Relaxed point defects in MgHf2O5 (Cmcm)

Each is one defect in a periodic cell, named by the atoms that it adds and removes. Nearby atoms may have rearranged, and its site needn't be the most stable one. Unless it was free, the lattice is the bulk crystal's, which may come from another functional.

Mg in place of one Hf atom (Hf39Mg21O100, charge -2), loosely relaxed in r2SCAN:
160
Lattice="-5.9288 5.1487 10.4069 -7.905 0 -10.4069 -3.9525 -10.2975 10.4069" pbc="T T T"
O -7.905 0.531 -6.422
O -9.879 -2.002 -5.894
Hf -7.904 -1.28 -5.842
Hf -9.867 -3.73 -4.504
O -7.903 -3.231 -4.473
Mg -7.907 1.397 -4.482
O -9.895 2.056 -4.521
O -9.897 -5.653 -4.032
O -7.906 -0.547 -4.025
O -3.98 -0.496 -4.034
O -9.899 -2.82 -2.596
O -5.911 -2.822 -2.596
Mg -7.905 -1.878 -2.625
O -11.876 2.331 -2.592
O -9.873 -5.649 -1.185
O -11.862 -0.505 -1.173
O -7.907 -0.517 -1.164
O -3.956 -0.506 -1.177
Hf -7.91 1.421 -0.772
Hf -9.877 -3.738 -0.71
Hf -5.931 -3.733 -0.711
O -11.859 -3.158 -0.68
O -7.905 -3.169 -0.689
Hf -11.865 1.419 -0.712
O -9.898 1.973 -0.662
O -5.921 1.975 -0.667
O -11.853 -7.119 0.679
O -7.892 -7.137 0.661
Hf -9.875 -6.56 0.712
O -9.883 -1.987 0.694
O -5.931 -1.993 0.691
O -1.983 -1.98 0.678
Hf -11.86 -1.403 0.709
Hf -7.907 -1.388 0.708
Hf -3.955 -1.404 0.711
O -11.859 3.168 0.675
Hf -13.834 3.745 0.736
Hf -9.881 3.731 0.692
O -11.852 -9.773 1.16
O -9.878 -4.642 1.176
O -5.925 -4.648 1.177
O -11.882 0.507 1.182
O -7.911 0.505 1.186
O -3.946 0.509 1.173
Mg -11.855 -8.378 2.638
Mg -7.906 -8.388 2.597
O -9.839 -7.486 2.574
Mg -13.841 -3.246 2.607
Mg -9.872 -3.243 2.606
Mg -5.924 -3.232 2.6
Mg -1.94 -3.216 2.617
O -11.86 -2.337 2.6
O -7.898 -2.334 2.607
O -3.952 -2.329 2.6
Mg -11.898 1.933 2.612
Mg -7.915 1.916 2.587
Mg -3.952 1.918 2.602
O -13.838 2.793 2.571
O -9.886 2.822 2.593
O -5.939 2.82 2.587
O -13.872 -4.636 4.03
O -9.841 -4.634 4.031
O -5.93 -4.639 4.024
O -11.85 0.505 4.017
O -7.9 0.512 4.024
O -3.966 0.505 4.017
O -11.857 -7.031 4.366
O -7.892 -7.142 4.478
Hf -13.801 -6.589 4.512
Hf -9.915 -6.588 4.511
Hf -5.941 -6.56 4.494
O -13.838 -1.969 4.495
O -9.877 -1.969 4.496
O -5.924 -1.984 4.511
Hf -11.855 -1.401 4.495
Hf -7.898 -1.4 4.495
Hf -3.936 -1.399 4.506
O -11.859 3.146 4.51
O -7.908 3.158 4.505
Hf -9.894 3.744 4.498
Hf -7.963 -8.866 5.898
O -5.938 -8.286 5.889
O -9.873 -8.241 5.884
Hf -13.839 -3.738 5.885
Hf -9.877 -3.736 5.885
Hf -5.922 -3.728 5.902
O -3.954 -3.151 5.901
O -11.857 -3.145 5.882
O -7.899 -3.138 5.897
Hf -11.867 1.42 5.901
Hf -7.895 1.428 5.904
Hf -3.901 1.435 5.901
O -9.874 1.998 5.899
O -5.926 2.014 5.895
O -13.813 -5.625 6.385
O -9.902 -5.623 6.385
O -5.929 -5.641 6.377
O -11.84 -0.503 6.375
O -7.898 -0.49 6.381
O -3.929 -0.494 6.378
Mg -13.757 -7.088 7.749
Mg -9.964 -7.089 7.746
O -7.893 -7.964 7.81
O -3.955 -7.951 7.796
Mg -5.939 -7.059 7.795
O -13.831 -2.802 7.798
O -9.876 -2.801 7.8
O -5.927 -2.804 7.805
Mg -15.809 -1.908 7.799
Mg -11.854 -1.91 7.793
Mg -7.906 -1.902 7.799
Mg -3.94 -1.899 7.797
O -7.908 2.342 7.808
Mg -9.891 3.249 7.793
Mg -5.92 3.246 7.801
O -11.861 -7.921 7.854
O -13.836 -5.662 9.213
O -9.884 -5.661 9.209
O -5.928 -5.646 9.22
O -11.85 -0.502 9.221
O -7.905 -0.495 9.228
O -5.933 4.651 9.223
Hf -7.906 -8.881 9.685
Hf -3.952 -8.888 9.696
O -5.923 -8.297 9.719
Hf -13.833 -3.748 9.681
Hf -9.878 -3.749 9.681
Hf -5.926 -3.739 9.696
O -15.807 -3.155 9.708
O -11.853 -3.164 9.702
O -7.903 -3.155 9.71
Hf -7.905 1.424 9.705
O -9.882 1.991 9.725
O -5.939 1.999 9.728
O -11.86 -7.141 11.08
O -7.91 -7.133 11.075
Hf -9.887 -6.569 11.092
Hf -5.929 -6.563 11.12
O -9.879 -1.991 11.081
O -5.934 -1.985 11.096
Hf -11.854 -1.41 11.101
Hf -7.908 -1.404 11.109
O -13.822 -4.643 11.566
O -9.881 -4.645 11.567
O -5.932 -4.639 11.578
O -7.909 0.509 11.587
O -5.965 -7.484 12.983
Mg -9.883 -3.243 12.998
O -11.846 -2.332 12.993
O -7.913 -2.332 13
O -13.823 -4.646 14.421
O -9.884 -4.641 14.426
O -7.915 0.502 14.425
O -7.92 -7.141 14.888
Hf -9.877 -6.562 14.898
O -9.886 -1.99 14.905
Hf -7.914 -1.405 14.904
Hf -9.899 -3.728 16.308
O -7.913 -3.149 16.298
O -9.89 -5.64 16.781
